Relaxed crystal structures

FeCoAs2 (Pmc21), relaxed in r2SCAN:
{"group": "Pmc2_1", "cell": {"a": 3.422, "b": 5.985, "c": 5.342}, "sites": [["Fe", "2a", 0, 0.9498, 0.002], ["Co", "2b", 0.5, 0.5371, 0.9986], ["As", "2a", 0, 0.3359, 0.2051], ["As", "2b", 0.5, 0.1746, 0.7943]]}

Mn2CoAsN (I4/mcm), relaxed in r2SCAN:
{"group": "I4/mcm", "cell": {"a": 5.608, "c": 7.966}, "sites": [["Mn", "8h", 0.2114, 0.7114, 0], ["Co", "4a", 0, 0, 0.25], ["As", "4b", 0, 0.5, 0.25], ["N", "4c", 0, 0, 0]]}

Mn2Co2As2N (I4/mmm), relaxed in r2SCAN:
{"group": "I4/mmm", "cell": {"a": 3.833, "c": 12.863}, "sites": [["Mn", "4c", 0, 0.5, 0], ["Co", "4d", 0, 0.5, 0.25], ["As", "4e", 0, 0, 0.3499], ["N", "2a", 0, 0, 0]]}

Mn2CoAs (I41/amd), relaxed in r2SCAN:
{"group": "I4_1/amd", "origin": 1, "cell": {"a": 3.738, "c": 32.421}, "sites": [["Mn", "8e", 0, 0, 0.2168], ["Mn", "8e", 0, 0, 0.4014], ["Co", "8e", 0, 0, 0.0978], ["As", "8e", 0, 0, 0.2953]]}

MnCoZnAs (I41/amd), relaxed in r2SCAN:
{"group": "I4_1/amd", "origin": 1, "cell": {"a": 3.724, "c": 33.251}, "sites": [["Mn", "8e", 0, 0, 0.2174], ["Zn", "8e", 0, 0, 0.4012], ["Co", "8e", 0, 0, 0.0965], ["As", "8e", 0, 0, 0.2934]]}

MnFeCoAs (I41/amd), relaxed in r2SCAN:
{"group": "I4_1/amd", "origin": 1, "cell": {"a": 3.617, "c": 33.389}, "sites": [["Mn", "8e", 0, 0, 0.219], ["Fe", "8e", 0, 0, 0.4021], ["Co", "8e", 0, 0, 0.097], ["As", "8e", 0, 0, 0.295]]}

Mn5Co3As2 (P42/mmc), relaxed in r2SCAN:
{"group": "P4_2/mmc", "cell": {"a": 3.68, "c": 20.05}, "sites": [["Mn", "4i", 0, 0.5, 0.1965], ["Mn", "4h", 0.5, 0.5, 0.0867], ["Mn", "2d", 0, 0.5, 0.5], ["Co", "4g", 0, 0, 0.0908], ["Co", "2c", 0, 0.5, 0], ["As", "4i", 0, 0.5, 0.3232]]}

Mn5Co3As2 (P42/mmc), relaxed in r2SCAN:
{"group": "P4_2/mmc", "cell": {"a": 3.66, "c": 19.82}, "sites": [["Mn", "4i", 0, 0.5, 0.1965], ["Mn", "4h", 0.5, 0.5, 0.0868], ["Mn", "2c", 0, 0.5, 0], ["Co", "4g", 0, 0, 0.0923], ["Co", "2d", 0, 0.5, 0.5], ["As", "4i", 0, 0.5, 0.3246]]}

Mn5FeCo2As2 (P42/mmc), relaxed in r2SCAN:
{"group": "P4_2/mmc", "cell": {"a": 3.679, "c": 20.45}, "sites": [["Mn", "4i", 0, 0.5, 0.2016], ["Mn", "4h", 0.5, 0.5, 0.0893], ["Mn", "2d", 0, 0.5, 0.5], ["Co", "4g", 0, 0, 0.0936], ["Fe", "2c", 0, 0.5, 0], ["As", "4i", 0, 0.5, 0.323]]}

Mn5Co2PtAs2 (P42/mmc), relaxed in r2SCAN:
{"group": "P4_2/mmc", "cell": {"a": 3.716, "c": 20.607}, "sites": [["Mn", "4i", 0, 0.5, 0.1981], ["Mn", "4h", 0.5, 0.5, 0.0926], ["Mn", "2d", 0, 0.5, 0.5], ["Co", "4g", 0, 0, 0.0964], ["Pt", "2c", 0, 0.5, 0], ["As", "4i", 0, 0.5, 0.3211]]}
